Relaxed structures from a DFT study of the aqueous cleavage of the Si-N bond of SiF3-NHSiH3 (a cluster model of silicon nitride) by HCl; 3 further explicit waters, its parts already together

They can include metastable forms and fragments. Learned potentials proposed many of the starting structures.

The reactants' complex (1 Cl, 3 F, 11 H, 1 N, 3 O and 2 Si atoms, singlet), relaxed in B3LYP-D4 in a continuum of water:
21
pbc="F F F"
F 0.126 2.993 -0.053
Si -0.202 1.909 1.065
F -0.252 2.665 2.464
F -1.729 1.506 0.785
N 0.877 0.65 1.072
Si 1.425 -0.384 2.368
Cl 2.023 -0.515 -1.732
O -0.643 0.851 -2.553
O -2.057 -0.696 -1.174
O -0.258 -2.399 -0.755
H 1.244 0.371 0.14
H 1.038 -1.79 2.098
H 2.9 -0.313 2.494
H 0.78 0.087 3.614
H -0.11 -2.618 0.18
H 0.261 0.47 -2.403
H -0.802 0.782 -3.508
H -1.528 -0.018 -1.783
H -2.289 -0.218 -0.355
H -1.352 -1.438 -0.926
H 0.548 -1.895 -1.038

The products' complex (1 Cl, 3 F, 11 H, 1 N, 3 O and 2 Si atoms, singlet), relaxed in B3LYP-D4 in a continuum of water:
21
pbc="F F F"
F 0.079 -0.668 -3.392
Si -0.354 0.576 -2.447
F 0.496 1.943 -2.641
F 0.721 0.058 -1.242
N -1.02 -0.794 1.11
Si 0.13 -2.179 0.783
Cl -1.785 1.272 -4.069
O -1.593 0.456 -1.359
O 0.267 1.133 2.652
O 1.959 1.744 0.59
H -0.588 -0.079 1.758
H -0.226 -2.728 -0.536
H 1.492 -1.626 0.846
H -0.118 -3.147 1.869
H 0.762 0.753 3.394
H -1.899 -1.105 1.544
H 1.605 1.15 -0.101
H -1.282 -0.287 0.234
H 2.882 1.472 0.705
H -2.481 0.674 -1.68
H 0.953 1.384 1.982

An intermediate (1 Cl, 3 F, 11 H, 1 N, 3 O and 2 Si atoms, singlet), relaxed in B3LYP-D4 in a continuum of water:
21
pbc="F F F"
F 1.068 1.07 0.697
Si 0.554 -0.072 -0.386
F -0.114 -1.287 -1.321
F 1.902 0.046 -1.349
N -0.319 1.284 -1.433
Si -1.258 0.776 -2.907
Cl -1.218 0.495 3.486
O 1.336 -1.348 0.657
O -1.019 -0.175 0.624
O 1.406 -1.099 3.158
H -0.937 1.825 -0.815
H -1.738 2.027 -3.532
H -2.387 -0.049 -2.446
H -0.331 0.062 -3.802
H -1.063 0.089 1.612
H 1.39 -1.238 1.698
H 0.406 1.957 -1.716
H 0.604 -0.561 3.388
H -1.581 -0.957 0.491
H 1.131 -2.276 0.45
H 2.166 -0.568 3.447

An intermediate (1 Cl, 3 F, 11 H, 1 N, 3 O and 2 Si atoms, singlet), relaxed in B3LYP-D4 in a continuum of water:
21
pbc="F F F"
F -2.372 -1.999 0.76
Si -2.202 -0.76 -0.279
F -3.722 -0.17 0.076
F -2.628 -1.058 -1.822
N -0.448 -1.462 -0.717
Si 0.63 -0.524 -1.838
Cl 1.574 -1.849 1.799
O -1.445 0.656 0.175
O 0.575 0.918 1.874
O 2.242 2.541 0.836
H -0.597 -2.402 -1.107
H 1.554 -1.496 -2.459
H -0.225 0.121 -2.851
H 1.357 0.463 -1.023
H 1.273 1.561 1.461
H -0.205 0.872 1.241
H 0.096 -1.643 0.158
H -2.049 1.38 0.407
H 0.976 -0.026 1.895
H 2.604 2.165 0.016
H 3.014 2.712 1.4

An intermediate (1 Cl, 3 F, 11 H, 1 N, 3 O and 2 Si atoms, singlet), relaxed in B3LYP-D4 in a continuum of water:
21
pbc="F F F"
F -0.284 -1.931 0.393
Si 0.999 -0.983 0.711
F 2.329 -1.801 1.135
F 0.529 -0.735 2.286
N 0.96 0.691 0.304
Si 0.906 1.988 1.497
Cl -0.253 -0.79 -3.411
O 1.591 -1.34 -1.096
O -2.955 -0.669 -0.002
O -1.416 0.883 -1.253
H -3.394 -0.25 0.756
H -0.421 2.019 2.15
H 1.964 1.859 2.526
H 1.115 3.243 0.735
H -2.332 -1.311 0.384
H -0.616 0.937 -0.65
H -2.108 0.279 -0.745
H 1.494 0.943 -0.532
H 0.974 -1.178 -1.882
H 2.011 -2.205 -1.243
H -1.094 0.352 -2.064

An intermediate (1 Cl, 3 F, 11 H, 1 N, 3 O and 2 Si atoms, singlet), relaxed in B3LYP-D4 in a continuum of water:
21
pbc="F F F"
F -0.123 -3.107 0.413
Si 0.104 -1.521 -0.064
F 1.51 -1.363 0.829
F -1.338 -1.477 -0.914
N -0.892 -0.952 1.523
Si -1.178 0.808 1.835
Cl 1.244 -2.153 -1.888
O 2.652 1.381 -0.478
O 0.312 0.246 -0.516
O -0.855 1.291 -2.593
H -1.798 -1.437 1.491
H -1.963 1.357 0.716
H -1.963 0.877 3.089
H 0.128 1.464 2.02
H 2.897 1.667 0.417
H -0.416 -1.363 2.336
H 3.351 0.759 -0.738
H 1.237 0.653 -0.475
H -0.17 0.611 -1.328
H -1.743 1.617 -2.375
H -0.997 0.641 -3.301
